Relaxed structures: Al0.5625Ga0.4375As0.4375Sb0.5625/In0.1875Al0.0625Ga0.75As0.5Sb0.5 on InP(001)

Each layer is strained to the substrate's lattice, and an alloy is one quasirandom cell.

A superlattice of the two layers (Al16As22Ga27In5Sb26), relaxed in r2SCAN:
96
Lattice="8.3226 0 0 0 8.3226 0 0 0 35.9761" pbc="T T T"
Al 8.321 4.157 0.654
Al 4.163 4.27 0.654
Ga 0.102 8.314 0.8
Ga 4.055 8.251 0.811
Sb 2.068 4.18 2.25
Sb 6.26 4.189 2.261
As 2.053 8.298 2.272
Sb 6.264 8.299 2.274
Al 1.987 1.966 3.707
Ga 6.328 2.08 3.811
Al 1.983 6.352 3.764
Al 6.363 6.244 3.895
As 0.035 2.05 5.225
Sb 4.134 2.055 5.239
As 0.054 6.276 5.295
Sb 4.133 6.277 5.309
Al 0.099 4.144 6.588
Al 0.011 0.022 6.691
Al 4.029 4.134 6.806
Ga 4.17 0.041 6.876
As 2.035 0.031 8.145
As 6.3 0.028 8.154
As 2.001 4.129 8.156
Sb 6.285 4.143 8.161
Al 2.056 6.247 9.454
Ga 1.99 2.069 9.575
Ga 6.26 6.358 9.588
Ga 6.352 1.975 9.663
As 0.039 2.042 11.082
Sb 4.141 2.057 11.101
Sb 0.035 6.258 11.102
Sb 4.123 6.27 11.098
Al 0.008 4.035 12.52
Ga 0.095 0.09 12.574
Ga 4.042 0.009 12.716
Al 4.167 4.159 12.673
As 2.01 0.03 14.11
Sb 6.285 0.02 14.099
Sb 2.027 4.143 14.197
Sb 6.309 4.127 14.202
Al 1.96 6.4 15.598
Al 1.965 1.932 15.655
Al 6.383 6.282 15.714
Ga 6.35 2.024 15.759
As 0.045 6.374 17.133
Sb 4.14 6.372 17.098
As 0.032 1.958 17.179
Sb 4.136 1.955 17.151
In 0.082 4.188 18.603
In 4.058 4.177 18.729
Ga 0.006 8.302 18.675
Ga 4.164 8.311 18.84
As 2.038 8.309 20.141
As 6.286 8.299 20.147
As 2.038 4.201 20.333
Sb 6.263 4.18 20.348
Al 2.042 2.05 21.528
Ga 2.092 6.308 21.638
Ga 6.298 1.913 21.665
Ga 6.201 6.408 21.735
Sb 4.133 1.954 23.097
As 4.117 6.398 23.051
Sb 0.049 2.037 23.247
Sb 0.018 6.288 23.261
In 4.169 4.287 24.578
Ga 4.056 8.217 24.697
Ga 8.317 4.157 24.779
Ga 0.12 0.002 24.867
As 2.135 8.275 26.243
Sb 6.204 8.287 26.224
Sb 2.058 4.177 26.357
Sb 6.265 4.193 26.377
Ga 2.174 1.917 27.712
Ga 6.129 2.019 27.814
Ga 2.08 6.377 27.81
Ga 6.257 6.307 27.911
As 4.12 1.941 29.209
Sb 0.021 1.954 29.237
As 0.035 6.391 29.236
As 4.139 6.361 29.199
In 4.079 4.158 30.612
In 0.104 4.275 30.748
Ga 4.153 8.299 30.712
Ga 0.005 8.224 30.855
As 2.131 8.281 32.171
As 6.19 8.271 32.17
As 2.145 4.202 32.346
Sb 6.2 4.179 32.357
Al 2.111 2.041 33.528
Ga 6.222 1.904 33.66
Ga 2.197 6.293 33.681
Ga 6.099 6.39 33.769
Sb 0.04 2.008 35.135
Sb 0.014 6.303 35.141
Sb 4.128 2.027 35.21
As 4.12 6.315 35.244
